Relaxed structures: Pbcn CaNb2O6(010) on Fd-3m Si(110)

1 cell of CaNb2O6(010) on 4 of Si(110), with [001] along [001]; the film is strained by +4.3% and +2.5% in the plane and −2.6% along its normal. The learned potential PET-MAD placed the film on the substrate, for up to three pairs of terminations. DFT then relaxed up to 6 Å on each side of the interface, with the rest of the substrate held and the rest of the film rigid, and the same atoms of each slab alone.

The interface (14 Ca, 8 H, 28 Nb, 84 O and 96 Si atoms), relaxed in r2SCAN+rVV10:
230
Lattice="0 5.431 0 -15.3612 0 0 0 0 57.6" pbc="T T F"
H -15.353 2.223 7.169
H -11.513 2.223 7.169
H -7.673 2.223 7.169
H -3.832 2.223 7.169
H -13.43 4.58 7.169
H -9.589 4.58 7.169
H -5.749 4.58 7.169
H -1.909 4.58 7.169
Si -13.434 0.02 8.384
Si -9.593 0.02 8.384
Si -5.753 0.02 8.384
Si -1.913 0.02 8.384
Si -15.353 1.355 8.385
Si -11.513 1.355 8.385
Si -7.672 1.355 8.385
Si -3.832 1.355 8.385
Si -15.355 2.723 10.285
Si -11.515 2.723 10.285
Si -7.675 2.723 10.285
Si -3.834 2.723 10.285
Si -13.434 4.077 10.284
Si -9.594 4.077 10.284
Si -5.754 4.077 10.284
Si -1.913 4.077 10.284
Si -13.439 0.004 12.199
Si -9.598 0.004 12.199
Si -5.758 0.004 12.199
Si -1.918 0.004 12.199
Si -15.357 1.359 12.197
Si -11.517 1.359 12.197
Si -7.677 1.359 12.197
Si -3.836 1.359 12.197
Si -11.521 2.716 14.112
Si -7.681 2.716 14.112
Si -3.84 2.716 14.112
Si 0 2.716 14.112
Si -13.441 4.073 14.112
Si -9.601 4.073 14.112
Si -5.76 4.073 14.112
Si -1.92 4.073 14.112
Si -13.441 0 16.032
Si -9.601 0 16.032
Si -5.76 0 16.032
Si -1.92 0 16.032
Si -11.521 1.358 16.032
Si -7.681 1.358 16.032
Si -3.84 1.358 16.032
Si 0 1.358 16.032
Si -11.521 2.716 17.952
Si -7.681 2.716 17.952
Si -3.84 2.716 17.952
Si 0 2.716 17.952
Si -13.441 4.073 17.952
Si -9.601 4.073 17.952
Si -5.76 4.073 17.952
Si -1.92 4.073 17.952
Si -13.441 0 19.872
Si -9.601 0 19.872
Si -5.76 0 19.872
Si -1.92 0 19.872
Si -11.521 1.358 19.872
Si -7.681 1.358 19.872
Si -3.84 1.358 19.872
Si 0 1.358 19.872
Si -11.521 2.716 21.793
Si -7.681 2.716 21.793
Si -3.84 2.716 21.793
Si 0 2.716 21.793
Si -13.441 4.073 21.793
Si -9.601 4.073 21.793
Si -5.76 4.073 21.793
Si -1.92 4.073 21.793
Si -13.441 0 23.713
Si -9.601 0 23.713
Si -5.76 0 23.713
Si -1.92 0 23.713
Si -11.521 1.358 23.713
Si -7.681 1.358 23.713
Si -3.84 1.358 23.713
Si 0 1.358 23.713
Si -11.534 2.693 25.632
Si -7.678 2.712 25.631
Si -3.841 2.753 25.636
Si -9.601 4.031 25.605
Si -13.459 4.06 25.643
Si -5.761 4.095 25.636
Si -1.911 4.098 25.637
Si -15.356 2.701 25.664
Si -5.749 0.07 27.529
Si -1.929 0.105 27.494
Si -11.531 1.228 27.473
Si -7.723 1.334 27.544
Si -15.339 1.382 27.638
Si -3.836 1.47 27.606
Si -13.454 5.35 27.61
Si -9.604 5.321 27.552
Si -3.69 3.007 29.445
Si -0.032 2.96 29.43
Si -9.775 3.817 29.405
Si -11.553 2.288 29.51
Si -7.618 2.701 29.467
Si -5.802 4.226 29.49
Si -1.843 4.446 29.512
Si -13.283 3.98 29.555
O -7.464 1.666 30.827
O -10.167 4.688 30.807
O -3.473 2.221 30.973
O -0.176 2.4 31.022
Nb -6.596 0.155 31.722
Nb -11.601 0.307 31.656
O -13.075 1.648 31.855
O -5.569 3.799 31.918
Ca -1.462 0.684 32.049
Ca -9.142 2.939 32.307
Nb -14.134 3.07 32.327
Nb -4.217 2.803 32.622
O -12.678 4.444 32.568
O -7.938 4.887 32.693
O -5.232 0.982 32.77
O -10.463 1.113 32.819
O -3.041 4.286 33.084
O -0.035 1.947 33.422
O -15.157 4.658 33.496
O -2.978 1.543 33.833
O -7.695 2.121 33.996
O -10.43 3.804 34.053
O -13.108 2.329 34.347
Nb -3.95 0.007 34.536
Nb -14.318 0.617 34.534
O -5.103 3.584 34.451
Ca -9.172 0.275 34.665
Ca -1.407 2.999 35.006
Nb -11.695 3.292 35.228
Nb -6.585 2.669 35.304
O -12.855 5.066 35.424
O -5.397 0.876 35.505
O -0.096 0.999 35.843
O -2.779 4.874 35.754
O -10.717 1.73 35.882
O -7.578 4.233 35.861
O -7.587 1.506 36.68
O -10.711 4.436 36.68
O -2.841 2.122 36.799
O -0.096 3.82 36.799
O -12.877 2.347 37.09
O -5.419 3.596 37.09
Nb -11.703 0.539 37.313
Nb -6.596 5.401 37.314
Ca -1.466 0.259 37.545
Ca -9.146 2.976 37.824
Nb -4.008 2.665 38.04
Nb -14.289 3.276 38.038
O -5.174 0.871 38.266
O -13.121 5.065 38.267
O -10.524 1.09 38.544
O -7.777 4.853 38.546
O -15.292 1.75 38.69
O -3.006 4.196 38.688
O -3.012 1.483 39.464
O -15.289 4.464 39.459
O -7.774 2.137 39.606
O -10.525 3.807 39.605
O -13.121 2.351 39.881
O -5.175 3.59 39.881
Nb -14.286 0.561 40.109
Nb -4.011 5.38 40.108
Ca -9.148 0.261 40.326
Ca -1.466 2.975 40.6
Nb -6.593 2.686 40.837
Nb -11.702 3.254 40.836
O -5.422 0.883 41.058
O -12.878 5.06 41.059
O -0.094 1.102 41.35
O -2.844 4.838 41.349
O -10.709 1.722 41.47
O -7.586 4.221 41.472
O -7.587 1.506 42.265
O -10.711 4.436 42.264
O -2.841 2.122 42.384
O -0.096 3.82 42.383
O -12.877 2.347 42.674
O -5.419 3.596 42.675
Nb -11.703 0.539 42.898
Nb -6.596 5.401 42.898
Ca -1.466 0.259 43.13
Ca -9.146 2.976 43.408
Nb -4.008 2.665 43.624
Nb -14.289 3.276 43.623
O -5.174 0.871 43.85
O -13.121 5.065 43.852
O -10.524 1.09 44.129
O -7.777 4.853 44.13
O -15.292 1.75 44.275
O -3.006 4.196 44.273
O -3.016 1.465 45.062
O -7.79 2.1 45.14
O -10.506 3.841 45.145
O -15.282 4.479 45.06
O -13.086 2.345 45.431
O -5.209 3.599 45.432
Nb -14.263 0.56 45.693
Nb -4.032 5.382 45.694
Ca -9.149 0.257 45.886
Ca -1.465 2.97 46.279
Nb -6.639 2.689 46.376
Nb -11.658 3.252 46.378
O -5.401 0.931 46.642
O -12.894 5.016 46.641
O -0.038 1.154 46.963
O -10.623 1.761 47.016
O -7.675 4.181 47.012
O -2.896 4.784 46.962
O -7.602 1.489 47.836
O -10.698 4.449 47.842
O -2.74 2.025 48.071
O -12.817 2.262 48.14
O -5.479 3.684 48.139
O -0.191 3.913 48.065
Ca -1.466 0.255 48.522
Nb -11.672 0.594 48.506
Nb -6.632 5.343 48.506
Ca -9.151 2.968 48.785
Nb -4.25 2.489 49.036
Nb -14.05 3.447 49.04
O -5.301 0.902 49.487
O -13.002 5.038 49.486
O -10.551 1.286 49.675
O -7.757 4.655 49.673
O -14.662 2.604 50.419
O -3.65 3.334 50.419

The strained slab of Pbcn CaNb2O6(010) alone (14 Ca, 28 Nb and 84 O atoms), relaxed in r2SCAN+rVV10:
126
Lattice="0 5.431 0 -15.3612 0 0 0 0 33.6" pbc="T T F"
O -11.494 0.099 6.813
O -7.42 1.092 7.407
O -3.046 2.064 7.66
O -0.176 4.092 7.656
O -13.046 2.441 7.876
O -5.471 3.859 7.877
Nb -11.999 0.84 8.278
Ca -1.543 0.395 8.539
Nb -6.554 5.402 8.465
Ca -8.899 2.68 8.659
Nb -4.138 2.797 8.829
Nb -14.406 3.404 8.82
O -10.43 1.173 9.216
O -13.231 5.061 9.169
O -5.214 1.084 9.264
O -3.097 4.336 9.449
O -7.91 4.621 9.398
O -15.359 1.82 9.521
O -2.995 1.575 10.312
O -0.038 4.533 10.325
O -7.678 1.94 10.41
O -10.598 3.798 10.375
O -13.104 2.277 10.683
O -5.243 3.7 10.705
Nb -3.968 0.063 10.961
Nb -14.323 0.581 10.961
Ca -9.255 0.192 11.079
Ca -1.458 2.988 11.447
Nb -11.738 3.258 11.642
Nb -6.588 2.678 11.666
O -5.399 0.93 11.947
O -12.917 5.044 11.892
O -0.113 1.148 12.207
O -2.813 4.852 12.163
O -10.737 1.718 12.276
O -7.612 4.183 12.291
O -7.6 1.508 13.085
O -10.725 4.438 13.085
O -2.854 2.123 13.204
O -0.11 3.821 13.203
O -12.89 2.349 13.494
O -5.432 3.598 13.495
Nb -11.716 0.541 13.718
Nb -6.61 5.403 13.719
Ca -1.479 0.26 13.95
Ca -9.159 2.978 14.229
Nb -4.021 2.667 14.444
Nb -14.302 3.277 14.443
O -5.187 0.873 14.67
O -13.135 5.067 14.672
O -10.537 1.092 14.949
O -7.79 4.855 14.95
O -15.305 1.751 15.095
O -3.019 4.198 15.093
O -3.025 1.484 15.869
O -15.303 4.465 15.864
O -7.787 2.139 16.011
O -10.538 3.808 16.01
O -13.135 2.353 16.286
O -5.188 3.592 16.286
Nb -14.299 0.563 16.514
Nb -4.025 5.382 16.513
Ca -9.162 0.263 16.731
Ca -1.479 2.977 17.005
Nb -6.606 2.687 17.242
Nb -11.716 3.256 17.241
O -5.436 0.885 17.463
O -12.891 5.062 17.463
O -0.107 1.104 17.755
O -2.857 4.839 17.754
O -10.723 1.723 17.875
O -7.599 4.222 17.877
O -7.6 1.508 18.67
O -10.725 4.438 18.669
O -2.854 2.123 18.788
O -0.11 3.821 18.788
O -12.89 2.349 19.079
O -5.432 3.598 19.08
Nb -11.716 0.541 19.303
Nb -6.61 5.403 19.303
Ca -1.479 0.26 19.535
Ca -9.159 2.978 19.813
Nb -4.021 2.667 20.029
Nb -14.302 3.277 20.027
O -5.187 0.873 20.255
O -13.135 5.067 20.256
O -10.537 1.092 20.533
O -7.79 4.855 20.535
O -15.305 1.751 20.68
O -3.019 4.198 20.678
O -3.03 1.467 21.467
O -7.803 2.102 21.545
O -15.295 4.481 21.465
O -10.519 3.842 21.55
O -13.1 2.347 21.835
O -5.222 3.6 21.837
Nb -14.276 0.561 22.098
Nb -4.045 5.384 22.099
Ca -9.162 0.259 22.291
Ca -1.479 2.972 22.684
Nb -6.652 2.691 22.78
Nb -11.671 3.253 22.783
O -5.415 0.933 23.047
O -12.907 5.018 23.046
O -0.051 1.156 23.368
O -10.637 1.763 23.42
O -7.688 4.182 23.417
O -2.909 4.786 23.367
O -7.615 1.491 24.241
O -10.711 4.45 24.247
O -2.753 2.027 24.476
O -12.83 2.264 24.545
O -5.492 3.686 24.544
O -0.204 3.915 24.47
Ca -1.479 0.257 24.927
Nb -11.685 0.595 24.911
Nb -6.645 5.345 24.911
Ca -9.164 2.97 25.19
Nb -4.263 2.491 25.441
Nb -14.064 3.449 25.445
O -5.315 0.904 25.892
O -13.016 5.04 25.891
O -10.564 1.287 26.079
O -7.77 4.657 26.078
O -14.675 2.606 26.823
O -3.664 3.336 26.823
